Relaxed point defects in Bi2Si2O7 (C2/m)

Each is one defect in a periodic cell, named by the atoms that it adds and removes. Nearby atoms may have rearranged, and its site needn't be the most stable one. Unless it was free, the lattice is the bulk crystal's, which may come from another functional.

One interstitial O atom (Bi16O57Si16), loosely relaxed in r2SCAN:
89
Lattice="5.4396 0 9.297 7.0934 9.2706 0.015 -7.0934 9.2706 -0.015" pbc="T T T"
Bi -0.171 6.405 0.221
Bi 3.407 7.499 0.212
Bi -0.112 15.742 0.162
Bi -3.615 7.486 0.279
O 1.638 1.52 1.03
O -2.147 5.57 0.965
O 1.729 10.865 1.061
O -2.027 12.451 1.085
O 1.465 8.171 1.219
O -2.851 9.594 1.243
O 5.085 12.25 1.203
O 0.698 4.443 1.302
O 5.077 5.864 1.269
O 4.245 9.478 1.262
O 0.69 13.767 1.321
O 1.513 17.371 1.3
Si 1.21 0.263 1.994
Si 1.238 9.589 1.96
Si 4.696 13.618 2.006
Si -2.364 13.744 2.017
O -0.367 9.874 2.207
O 6.696 9.671 2.319
O 3.133 4.484 2.415
O 3.118 13.594 2.429
O -2.148 7.289 2.594
Si -1.945 9.803 2.568
Si 1.524 4.465 2.716
Si 5.097 9.522 2.673
Si 1.52 13.713 2.737
O 2.036 0.264 3.41
O 4.809 8.108 3.414
O 2.002 9.499 3.407
O 5.593 13.737 3.388
O -1.501 13.773 3.432
O 1.139 5.863 3.458
O -2.187 8.464 3.544
O 1.219 15.111 3.517
O 1.166 3.17 3.642
O 4.672 10.771 3.644
O -2.408 10.987 3.562
O 1.107 12.421 3.646
Bi -0.745 6.427 4.516
Bi 6.335 6.452 4.524
Bi 2.823 7.497 4.49
Bi 2.782 16.766 4.493
Bi 2.589 11.058 4.846
Bi 6.129 12.132 4.833
Bi 2.584 1.82 4.864
Bi -0.935 12.17 4.889
O 4.257 6.155 5.725
O 0.847 7.75 5.723
O 7.964 7.758 5.711
O 4.17 15.405 5.735
O 4.208 3.478 5.886
O -0.153 4.839 5.94
O 3.423 9.068 5.916
O 0.678 10.434 5.923
O 7.749 10.45 5.906
O 4.214 12.728 5.899
O 3.44 18.358 5.915
O 6.95 4.869 5.951
Si 7.486 9.031 6.643
Si 3.894 4.866 6.664
Si 0.404 9.013 6.663
Si 3.866 14.113 6.678
O 5.881 8.844 6.918
O 2.295 4.901 7.007
O -1.204 8.837 6.964
O 2.277 14.122 7.081
Si 4.292 9.021 7.316
Si 4.29 18.293 7.319
Si 0.695 4.871 7.354
Si 7.758 4.852 7.381
O 4.784 4.842 8.04
O 4.051 1.159 8.084
O 1.222 9.075 8.087
O 8.298 9.061 8.063
O 4.033 10.441 8.058
O 0.315 12.701 8.072
O 7.451 12.74 8.124
O 4.757 14.106 8.065
O 7.38 6.139 8.306
O 0.347 6.158 8.294
O 3.87 7.761 8.272
O 3.833 17.027 8.252
Bi 2.028 11.078 9.028
Bi 9.148 11.062 9.115
Bi 5.551 2.823 9.197
Bi 5.574 12.156 9.208

One interstitial O atom (Bi16O57Si16, charge -1, atomic moments summing to 0.9 μB), loosely relaxed in r2SCAN:
89
Lattice="5.4396 0 9.297 7.0934 9.2706 0.015 -7.0934 9.2706 -0.015" pbc="T T T"
Bi 3.47 11.033 0.083
Bi -3.655 11.066 0.096
Bi -0.117 2.848 0.191
Bi -0.099 12.11 0.162
O -1.915 6.136 1.044
O 5.238 6.122 1.036
O 1.516 1.207 1.14
O 1.408 7.831 1.079
O 1.531 17.066 1.13
O 1.59 10.527 1.174
O -2.096 12.719 1.216
O 0.697 4.847 1.25
O -2.854 9.142 1.273
O 4.249 9.212 1.255
O 4.947 12.721 1.268
O 0.716 14.077 1.252
Si -2.379 4.875 1.984
Si 4.748 4.868 1.967
Si 1.171 9.167 1.962
Si 1.188 18.408 2.001
O 3.15 5.095 2.282
O 6.68 9.141 2.342
O -0.416 9.342 2.328
O 3.124 14.363 2.355
Si 1.561 4.875 2.646
Si 5.076 9.141 2.66
Si -2.005 9.167 2.682
Si 1.527 14.139 2.68
O 1.332 3.45 3.377
O -1.518 4.846 3.381
O 5.553 4.804 3.397
O 2.027 9.143 3.369
O 1.277 12.719 3.414
O 2.02 18.475 3.404
O 4.727 7.798 3.526
O -2.426 10.531 3.465
O 4.748 10.483 3.518
O 1.1 6.134 3.589
O -2.252 7.833 3.564
O 1.041 15.39 3.617
Bi -0.724 12.104 4.469
Bi 6.389 12.116 4.459
Bi 2.793 1.763 4.576
Bi 2.828 11.068 4.551
Bi 2.624 7.483 4.723
Bi -0.944 6.442 4.796
Bi 6.124 6.434 4.802
Bi 2.56 16.699 4.902
O 4.398 3.134 5.711
O 7.651 8.147 5.686
O 0.737 10.736 5.705
O 4.417 12.347 5.735
O 0.741 8.043 5.825
O 7.739 10.797 5.771
O 4.187 14.981 5.802
O 4.14 5.805 5.9
O 3.405 9.408 5.917
O -0.106 13.714 5.873
O 6.99 13.71 5.878
O 10.496 9.377 5.989
Si 3.908 4.383 6.645
Si 0.391 9.425 6.602
Si 7.398 9.45 6.616
Si 3.891 13.618 6.642
O -1.213 9.438 6.904
O 2.31 4.148 6.961
O 5.825 9.439 7.049
O 2.309 13.235 6.953
O 2.312 15.882 6.984
Si 4.305 0.181 7.344
Si 4.219 9.425 7.341
Si 0.73 13.614 7.281
Si 7.807 13.654 7.299
O 0.486 5.804 8.031
O 1.21 9.408 8.024
O 8.306 9.379 7.983
O 4.72 4.438 8.069
O 7.531 5.712 8.13
O 3.869 8.042 8.116
O 4.718 13.717 8.054
O 3.96 1.53 8.185
O 3.869 10.737 8.237
O 0.209 12.349 8.197
O 7.317 12.407 8.236
O 4.05 17.42 8.276
Bi 5.558 6.442 9.135
Bi 9.144 7.429 9.063
Bi 5.584 15.703 9.143
Bi 1.984 7.481 9.216
